Relaxed point defects in BiAlO3 (R3c)

Each is one defect in a periodic cell, named by the atoms that it adds and removes. Nearby atoms may have rearranged, and its site needn't be the most stable one. Unless it was free, the lattice is the bulk crystal's, which may come from another functional.

One interstitial Cl atom (Al16Bi16ClO48, charge -1), loosely relaxed in r2SCAN:
81
Lattice="-5.3726 -9.3057 0 -10.7453 0 0 -5.3726 -3.1019 -8.905" pbc="T T T"
Al -16.069 -6.222 -8.172
Al -18.809 -10.843 -8.1
Al -10.784 -6.225 -8.117
Al -13.684 -11.034 -8.006
O -15.585 -11.223 -7.897
O -11.037 -4.435 -7.341
O -11.809 -11.444 -7.175
O -8.413 -9.199 -7.207
O -17.441 -7.172 -7.218
O -14.665 -6.916 -7.184
O -5.595 -4.647 -7.158
O -14.695 -2.642 -7.206
O -13.596 -9.337 -7.15
O -12.035 -7.176 -7.125
O -9.328 -6.796 -7.092
O -17.653 -11.238 -6.758
Bi -16.204 -9.244 -6.791
Bi -7.857 -4.825 -6.814
Bi -10.816 -9.356 -6.747
Bi -13.415 -4.635 -6.689
O -8.697 -2.769 -6.509
Al -10.667 -2.818 -6.379
Al -13.463 -7.791 -5.946
Al -8.108 -7.783 -5.884
Al -5.356 -3.147 -5.891
O -15.806 -10.79 -5.005
O -10.505 -10.849 -4.966
O -17.538 -8.789 -4.977
O -12.123 -8.714 -4.917
O -14.909 -8.374 -4.938
O -9.529 -8.432 -4.87
O -13.287 -6.212 -4.926
O -7.729 -6.202 -4.948
O -14.91 -4.163 -4.908
O -6.848 -3.771 -4.884
O -12.424 -3.717 -4.933
Cl -9.844 -4.205 -4.78
Bi -8.026 -1.685 -4.589
Bi -13.298 -1.63 -4.612
Bi -10.934 -6.584 -4.48
Bi -15.981 -6.29 -4.512
Al -10.674 -9.46 -3.678
Al -16.054 -9.347 -3.712
Al -7.912 -4.8 -3.619
Al -13.414 -4.682 -3.648
O -9.255 -5.814 -2.816
O -14.581 -9.939 -2.68
O -16.234 -7.75 -2.749
O -14.663 -5.683 -2.675
O -11.913 -5.349 -2.726
O -6.5 -5.336 -2.651
O -8.284 -3.134 -2.741
O -2.885 -3.118 -2.655
O -6.564 -1.091 -2.68
O -11.967 -1.021 -2.725
O -9.248 -9.947 -2.616
O -10.978 -7.84 -2.601
Bi -5.319 -3.224 -2.262
Bi -13.465 -7.857 -2.24
Bi -8.001 -7.748 -2.248
Bi -10.769 -3.077 -2.226
Al -5.312 -6.261 -1.464
Al -10.733 -6.213 -1.482
Al -8.06 -1.652 -1.492
Al -2.683 -1.587 -1.484
O -9.201 -6.894 -0.638
O -13.115 -9.301 -0.466
O -14.808 -7.294 -0.487
O -6.713 -6.934 -0.512
O -10.494 -4.61 -0.531
O -6.741 -2.591 -0.533
O -12.144 -2.532 -0.479
O -4.154 -2.28 -0.485
O -9.544 -2.178 -0.497
Bi -5.439 -0.271 -0.491
O -7.948 -9.326 -0.363
O -12.246 -6.779 -0.435
O -5.116 -4.688 -0.446
Bi -8.106 -4.89 -0.067
Bi -5.435 -9.224 -0.033
Bi -2.725 -4.658 -0.045

One interstitial Cl atom (Al16Bi16ClO48, charge +1), loosely relaxed in r2SCAN:
81
Lattice="-5.3726 -9.3057 0 -10.7453 0 0 -5.3726 -3.1019 -8.905" pbc="T T T"
Al -18.835 -10.822 -8.302
Al -16.174 -6.177 -8.198
Al -10.786 -6.181 -8.152
Al -13.439 -10.823 -8.114
O -12.007 -7.261 -7.266
O -14.643 -6.82 -7.257
O -17.349 -11.352 -7.172
O -8.293 -9.298 -7.192
O -13.641 -9.242 -7.196
O -17.36 -7.225 -7.168
O -9.251 -6.812 -7.218
O -11.066 -4.592 -7.167
O -5.633 -4.543 -7.239
O -9.359 -2.542 -7.169
O -11.914 -11.368 -7.116
O -14.636 -2.494 -7.117
Bi -10.844 -9.314 -6.777
Bi -16.094 -9.218 -6.791
Bi -13.437 -4.676 -6.843
Bi -8.059 -4.638 -6.743
Al -13.421 -7.757 -5.994
Al -8.059 -7.723 -5.973
Al -10.757 -3.089 -5.919
Al -5.395 -3.12 -5.942
Bi -18.872 -10.753 -5.329
O -13.111 -6.185 -5.088
O -12.367 -3.658 -5.068
O -12.14 -8.764 -5.006
O -17.511 -8.746 -5.035
O -14.897 -8.342 -5.007
O -7.877 -6.155 -4.966
O -14.896 -4.212 -5.042
O -6.898 -3.703 -4.996
O -10.454 -10.855 -4.893
O -15.905 -10.802 -4.929
O -9.485 -8.441 -4.95
O -9.539 -4.088 -4.907
Bi -16.118 -6.217 -4.582
Bi -10.702 -6.247 -4.567
Bi -13.395 -10.79 -4.528
Al -13.438 -4.792 -3.867
Al -16.056 -9.265 -3.777
Al -7.996 -4.672 -3.76
Al -10.657 -9.321 -3.643
O -14.655 -5.833 -2.879
O -11.885 -5.276 -2.881
O -14.559 -9.87 -2.779
O -10.929 -7.653 -2.817
O -5.585 -7.648 -2.815
O -6.496 -5.209 -2.793
O -8.183 -3.042 -2.764
Cl -12.803 -2.143 -2.812
O -12.011 -10.252 -2.732
O -9.314 -5.515 -2.702
O -3.135 -3.563 -2.622
O -17.236 -9.846 -2.534
Bi -10.41 -3.415 -2.451
O -9.362 -9.722 -2.361
Bi -13.432 -7.762 -2.376
Bi -7.989 -7.873 -2.316
Bi -5.48 -3.12 -2.319
Al -10.744 -6.254 -1.508
Al -5.344 -6.219 -1.542
Al -8.078 -1.527 -1.48
Al -2.933 -1.357 -1.049
O -14.838 -7.232 -0.585
O -12.234 -6.877 -0.591
O -10.632 -4.598 -0.559
O -5.091 -4.601 -0.599
O -9.664 -2.135 -0.581
O -13.237 -9.304 -0.46
O -9.481 -7.187 -0.499
O -6.841 -6.765 -0.524
O -6.885 -2.609 -0.503
O -4.362 -2.115 -0.42
O -7.769 -9.165 -0.33
Bi -16.137 -9.345 -0.155
O -1.696 -2.477 -0.21
Bi -10.827 -9.188 -0.064
Bi -8.034 -4.694 -0.097
Bi -2.697 -4.526 -0.14

One interstitial Cl atom (Al16Bi16ClO48, charge +3), loosely relaxed in r2SCAN:
81
Lattice="-5.3726 -9.3057 0 -10.7453 0 0 -5.3726 -3.1019 -8.905" pbc="T T T"
Al -13.405 -10.86 -8.21
Al -18.836 -10.836 -8.184
Al -16.118 -6.198 -8.212
Al -10.739 -6.208 -8.109
O -20.11 -11.81 -7.254
O -13.625 -9.232 -7.283
O -14.761 -11.748 -7.205
O -17.352 -11.474 -7.19
O -11.95 -11.422 -7.198
O -8.34 -9.237 -7.229
O -17.361 -7.181 -7.195
O -12.031 -7.143 -7.176
O -14.622 -6.777 -7.177
O -9.221 -6.771 -7.178
O -5.634 -4.583 -7.203
O -10.961 -4.601 -7.132
Bi -16.022 -9.593 -6.863
Bi -10.795 -9.347 -6.763
Bi -13.315 -4.758 -6.79
Bi -8.081 -4.776 -6.792
Al -5.37 -3.023 -6.059
Al -13.388 -7.77 -5.961
Al -8.14 -7.821 -5.987
Al -10.732 -3.161 -5.888
Bi -16.268 -6.836 -5.145
O -15.919 -10.854 -4.962
O -10.515 -10.785 -4.995
O -12.153 -8.752 -4.999
O -17.493 -8.715 -5.036
O -14.837 -8.542 -5.026
O -9.573 -8.339 -4.959
O -7.801 -6.169 -5.011
O -13.209 -6.143 -4.974
O -9.397 -4.078 -4.988
O -14.779 -3.94 -5.01
O -12.233 -3.706 -4.947
O -6.764 -3.694 -4.876
Bi -13.484 -10.809 -4.486
Bi -10.735 -6.262 -4.502
Bi -13.462 -1.643 -4.497
Al -10.754 -9.263 -3.76
Cl -5.358 -4.617 -3.814
Al -16.142 -9.366 -3.689
Al -13.326 -4.639 -3.734
Al -8.147 -4.621 -3.708
O -11.005 -7.686 -2.771
O -5.62 -7.67 -2.848
O -9.32 -5.668 -2.759
O -14.83 -5.451 -2.841
O -17.435 -10.259 -2.748
O -12.092 -10.169 -2.744
O -9.345 -9.962 -2.696
O -14.65 -9.898 -2.734
O -11.951 -5.258 -2.701
O -6.623 -5.191 -2.69
O -8.311 -3.021 -2.722
O -2.891 -3.033 -2.743
Bi -13.401 -7.845 -2.292
Bi -8.01 -7.796 -2.314
Bi -10.762 -3.154 -2.272
Bi -5.317 -2.594 -2.096
Al -10.742 -6.215 -1.485
Al -5.391 -6.188 -1.492
Al -8.123 -1.542 -1.459
Al -2.604 -1.527 -1.449
O -14.824 -7.099 -0.601
O -6.902 -6.769 -0.596
O -13.28 -9.213 -0.549
O -7.788 -9.237 -0.52
O -9.495 -7.234 -0.528
O -12.226 -6.821 -0.497
O -10.448 -4.608 -0.538
O -5.128 -4.557 -0.49
O -12.143 -2.568 -0.523
O -9.59 -2.122 -0.499
O -6.813 -2.411 -0.417
O -4.097 -2.059 -0.37
Bi -16.078 -9.336 -0.09
Bi -13.502 -4.716 -0.099
Bi -8.043 -4.651 -0.082
Bi -10.746 -9.221 -0.027

One interstitial Cl atom (Al16Bi16ClO48, charge +5), loosely relaxed in r2SCAN:
81
Lattice="-5.3726 -9.3057 0 -10.7453 0 0 -5.3726 -3.1019 -8.905" pbc="T T T"
Al -13.409 -10.867 -8.203
Al -18.832 -10.837 -8.178
Al -16.105 -6.185 -8.2
Al -10.751 -6.203 -8.098
O -13.648 -9.225 -7.276
O -14.707 -2.538 -7.252
O -14.74 -11.774 -7.203
O -17.339 -11.465 -7.194
O -11.929 -11.395 -7.207
O -8.347 -9.24 -7.216
O -17.347 -7.166 -7.159
O -12.064 -7.121 -7.183
O -9.24 -6.777 -7.174
O -5.644 -4.573 -7.197
O -14.664 -6.749 -7.111
O -10.98 -4.6 -7.139
Bi -16.027 -9.58 -6.887
Bi -10.815 -9.349 -6.758
Bi -8.107 -4.765 -6.809
Bi -13.32 -4.75 -6.786
Al -5.366 -3.018 -6.068
Al -8.172 -7.83 -5.976
Al -13.407 -7.752 -5.949
Al -10.735 -3.154 -5.897
Bi -16.318 -6.83 -5.147
O -15.891 -10.837 -4.975
O -10.491 -10.778 -5.016
O -12.182 -8.764 -4.988
O -17.505 -8.705 -5.026
O -14.887 -8.469 -5.022
O -7.809 -6.176 -5.005
O -13.221 -6.124 -4.95
O -9.41 -4.092 -4.995
O -14.809 -3.928 -4.958
O -9.585 -8.334 -4.928
O -12.251 -3.672 -4.946
O -6.767 -3.703 -4.886
Bi -13.474 -10.87 -4.514
Bi -10.755 -6.28 -4.495
Bi -13.441 -1.611 -4.523
Al -10.762 -9.276 -3.765
Cl -5.364 -4.595 -3.796
Al -16.118 -9.37 -3.696
Al -13.313 -4.625 -3.736
Al -8.166 -4.648 -3.723
O -5.608 -7.658 -2.851
O -14.592 -9.893 -2.762
O -11.048 -7.712 -2.751
O -9.323 -5.701 -2.753
O -14.863 -5.397 -2.846
O -12.045 -0.965 -2.754
O -6.639 -1.011 -2.771
O -9.355 -9.989 -2.682
O -11.953 -5.241 -2.687
O -6.613 -5.217 -2.726
O -8.315 -3.056 -2.736
O -2.921 -3.022 -2.729
Bi -13.436 -7.82 -2.297
Bi -8.047 -7.794 -2.301
Bi -10.726 -3.166 -2.261
Bi -5.221 -2.604 -2.089
Al -10.758 -6.221 -1.477
Al -5.409 -6.202 -1.492
Al -8.091 -1.555 -1.483
Al -2.559 -1.512 -1.437
O -13.241 -9.211 -0.587
O -14.842 -7.094 -0.592
O -6.933 -6.736 -0.603
O -5.121 -4.532 -0.555
O -7.764 -9.229 -0.516
O -9.509 -7.244 -0.524
O -12.25 -6.789 -0.484
O -10.441 -4.617 -0.519
O -12.116 -2.569 -0.519
O -6.74 -2.425 -0.489
O -9.543 -2.133 -0.491
O -4.072 -2.06 -0.374
Bi -13.476 -4.723 -0.086
Bi -8.068 -4.676 -0.08
Bi -10.683 -0.044 -0.086
Bi -10.757 -9.214 -0.037

One interstitial Cl atom (Al16Bi16ClO48, atomic moments summing to 0.9 μB), loosely relaxed in r2SCAN:
81
Lattice="-5.3726 -9.3057 0 -10.7453 0 0 -5.3726 -3.1019 -8.905" pbc="T T T"
Al -13.364 -10.898 -8.153
Al -16.108 -6.294 -8.168
Al -18.86 -10.856 -8.134
Al -10.796 -6.187 -8.117
O -15.447 -11.529 -7.427
O -11.604 -11.36 -7.299
O -11.202 -4.498 -7.316
O -13.595 -9.293 -7.199
O -8.446 -9.195 -7.232
O -17.47 -7.187 -7.209
O -12.083 -7.16 -7.166
O -14.689 -6.917 -7.154
O -5.592 -4.66 -7.177
O -14.64 -2.719 -7.212
O -9.35 -6.778 -7.091
Bi -7.835 -4.85 -6.864
O -17.692 -11.152 -6.824
Bi -10.753 -9.284 -6.766
Bi -13.539 -4.741 -6.765
Bi -16.135 -9.397 -6.749
O -8.3 -2.605 -6.676
Al -11.119 -2.971 -6.13
Al -13.479 -7.83 -5.933
Al -8.079 -7.771 -5.891
Al -5.327 -3.113 -5.911
O -10.493 -10.818 -4.969
O -17.546 -8.8 -4.972
O -12.4 -3.699 -5.003
O -15.882 -10.841 -4.943
O -12.119 -8.693 -4.922
O -14.904 -8.438 -4.918
O -9.515 -8.402 -4.867
O -13.269 -6.233 -4.914
O -7.702 -6.19 -4.931
O -14.904 -4.169 -4.903
Cl -9.693 -4.201 -4.931
O -6.831 -3.717 -4.913
Bi -18.768 -10.836 -4.534
Bi -10.972 -6.547 -4.515
Bi -16.007 -6.297 -4.492
Bi -8.042 -1.653 -4.539
Al -16.091 -9.364 -3.685
Al -10.718 -9.416 -3.679
Al -13.43 -4.663 -3.678
Al -7.873 -4.777 -3.605
O -11.884 -5.284 -2.761
O -16.273 -7.75 -2.731
O -11.012 -7.789 -2.678
O -9.21 -5.756 -2.72
O -14.63 -5.702 -2.663
O -6.436 -5.293 -2.682
O -8.287 -3.128 -2.747
O -2.897 -3.095 -2.672
O -6.584 -1.073 -2.682
O -11.996 -1.032 -2.71
O -14.62 -9.952 -2.638
O -9.263 -9.928 -2.63
Bi -13.482 -7.849 -2.251
Bi -8.076 -7.752 -2.286
Bi -5.325 -3.179 -2.27
Bi -10.758 -3.136 -2.248
Al -5.347 -6.254 -1.459
Al -10.732 -6.233 -1.488
Al -8.042 -1.632 -1.482
Al -2.66 -1.573 -1.467
O -9.42 -7.228 -0.592
O -13.124 -9.311 -0.471
O -14.865 -7.302 -0.485
O -12.267 -6.802 -0.468
O -6.862 -6.836 -0.538
O -10.51 -4.652 -0.521
O -12.138 -2.561 -0.483
O -6.774 -2.648 -0.55
O -9.516 -2.242 -0.47
O -4.191 -2.178 -0.463
O -7.815 -9.325 -0.408
O -5.107 -4.672 -0.45
Bi -10.726 -9.412 -0.345
Bi -8.066 -4.712 -0.052
Bi -2.735 -4.697 -0.053
Bi -10.694 -0.044 -0.089

One interstitial Cl atom (Al16Bi16ClO48, charge +2, atomic moments summing to 0.9 μB), loosely relaxed in r2SCAN:
81
Lattice="-5.3726 -9.3057 0 -10.7453 0 0 -5.3726 -3.1019 -8.905" pbc="T T T"
Al -18.85 -10.856 -8.184
Al -13.411 -10.848 -8.227
Al -16.125 -6.204 -8.215
Al -10.742 -6.201 -8.104
O -11.91 -11.39 -7.272
O -13.617 -9.23 -7.284
O -14.738 -11.761 -7.186
O -17.34 -11.448 -7.199
O -8.35 -9.248 -7.248
O -17.359 -7.2 -7.203
O -12.041 -7.135 -7.17
O -14.636 -6.787 -7.159
O -9.251 -6.785 -7.157
O -10.987 -4.582 -7.151
O -5.671 -4.606 -7.17
O -14.717 -2.565 -7.229
Bi -16.035 -9.567 -6.853
Bi -10.777 -9.312 -6.777
Bi -13.369 -4.727 -6.765
Bi -8.071 -4.718 -6.796
Al -5.417 -3.022 -6.059
Al -13.39 -7.762 -5.956
Al -8.131 -7.815 -6.016
Al -10.758 -3.165 -5.886
Bi -16.264 -6.811 -5.158
O -7.004 -3.56 -5.067
O -15.933 -10.86 -4.963
O -10.548 -10.789 -5.001
O -17.487 -8.714 -5.048
O -12.141 -8.733 -5.001
O -14.832 -8.549 -5.016
O -9.544 -8.359 -4.952
O -7.781 -6.149 -5.023
O -14.793 -3.926 -5.019
O -12.272 -3.704 -4.955
O -13.235 -6.147 -4.94
O -9.501 -4.141 -4.949
Bi -13.478 -10.793 -4.494
Bi -10.703 -6.235 -4.523
Bi -13.488 -1.662 -4.504
Al -10.759 -9.251 -3.757
Cl -5.337 -4.602 -3.818
Al -16.148 -9.363 -3.693
Al -13.321 -4.686 -3.662
Al -8.129 -4.614 -3.738
O -5.606 -7.656 -2.856
O -17.462 -10.246 -2.763
O -12.095 -10.185 -2.753
O -11.006 -7.678 -2.766
O -9.258 -5.71 -2.762
O -9.368 -9.985 -2.695
O -14.694 -9.923 -2.696
O -11.82 -5.208 -2.748
O -6.605 -5.178 -2.694
O -8.303 -3.025 -2.739
O -2.895 -3.048 -2.738
O -14.466 -5.645 -2.499
Bi -13.423 -7.795 -2.298
Bi -8.001 -7.764 -2.334
Bi -10.725 -3.116 -2.284
Bi -5.323 -2.603 -2.118
Al -10.729 -6.207 -1.498
Al -5.341 -6.195 -1.504
Al -8.115 -1.527 -1.454
Al -2.609 -1.518 -1.451
O -6.915 -6.755 -0.632
O -10.431 -4.603 -0.55
O -13.235 -9.231 -0.518
O -7.805 -9.231 -0.522
O -14.908 -7.237 -0.517
O -9.514 -7.23 -0.515
O -12.276 -6.783 -0.542
O -5.123 -4.593 -0.458
O -12.129 -2.554 -0.536
O -9.556 -2.142 -0.47
O -6.8 -2.433 -0.436
O -4.097 -2.082 -0.377
Bi -16.069 -9.304 -0.105
Bi -2.786 -4.696 -0.146
Bi -8.037 -4.636 -0.092
Bi -10.753 -9.241 -0.026

One interstitial Cl atom (Al16Bi16ClO48, charge +4, atomic moments summing to 0.9 μB), loosely relaxed in r2SCAN:
81
Lattice="-5.3726 -9.3057 0 -10.7453 0 0 -5.3726 -3.1019 -8.905" pbc="T T T"
Al -13.406 -10.864 -8.207
Al -18.835 -10.836 -8.181
Al -16.11 -6.194 -8.206
Al -10.748 -6.206 -8.106
O -20.097 -11.825 -7.256
O -13.633 -9.227 -7.283
O -14.756 -11.753 -7.206
O -17.351 -11.473 -7.191
O -11.943 -11.41 -7.199
O -8.345 -9.237 -7.223
O -17.355 -7.172 -7.176
O -12.048 -7.131 -7.176
O -9.231 -6.775 -7.18
O -5.636 -4.577 -7.203
O -14.642 -6.766 -7.146
O -10.967 -4.6 -7.136
Bi -16.022 -9.591 -6.874
Bi -10.808 -9.349 -6.759
Bi -13.318 -4.755 -6.784
Bi -8.094 -4.777 -6.803
Al -5.365 -3.02 -6.064
Al -13.4 -7.761 -5.954
Al -8.157 -7.827 -5.981
Al -10.732 -3.157 -5.894
Bi -16.294 -6.83 -5.146
O -15.906 -10.845 -4.968
O -10.505 -10.78 -5.006
O -12.171 -8.76 -4.994
O -17.501 -8.706 -5.027
O -14.862 -8.507 -5.026
O -7.814 -6.17 -5.011
O -13.217 -6.134 -4.96
O -9.399 -4.078 -4.994
O -14.79 -3.93 -4.984
O -9.583 -8.335 -4.946
O -12.238 -3.692 -4.947
O -6.757 -3.706 -4.876
Bi -13.481 -10.84 -4.496
Bi -10.745 -6.27 -4.498
Bi -13.448 -1.627 -4.51
Al -10.76 -9.269 -3.762
Cl -5.366 -4.607 -3.806
Al -16.129 -9.367 -3.692
Al -13.321 -4.632 -3.732
Al -8.16 -4.636 -3.717
O -12.055 -10.237 -2.756
O -11.027 -7.697 -2.764
O -5.608 -7.666 -2.846
O -9.324 -5.683 -2.757
O -14.846 -5.421 -2.836
O -17.424 -10.262 -2.749
O -9.349 -9.973 -2.69
O -14.619 -9.896 -2.749
O -11.953 -5.248 -2.692
O -6.619 -5.211 -2.713
O -8.309 -3.039 -2.731
O -2.894 -3.023 -2.737
Bi -13.422 -7.83 -2.294
Bi -8.027 -7.795 -2.306
Bi -10.745 -3.161 -2.266
Bi -5.27 -2.601 -2.099
Al -10.75 -6.218 -1.482
Al -5.398 -6.196 -1.492
Al -8.105 -1.548 -1.471
Al -2.581 -1.52 -1.443
O -13.263 -9.21 -0.569
O -14.828 -7.094 -0.597
O -6.917 -6.753 -0.599
O -7.776 -9.233 -0.518
O -9.501 -7.237 -0.529
O -12.235 -6.807 -0.491
O -10.444 -4.613 -0.529
O -5.128 -4.551 -0.513
O -12.128 -2.569 -0.52
O -6.774 -2.415 -0.452
O -9.566 -2.128 -0.496
O -4.085 -2.062 -0.374
Bi -13.494 -4.726 -0.094
Bi -8.055 -4.66 -0.081
Bi -10.695 -0.04 -0.088
Bi -10.755 -9.218 -0.028
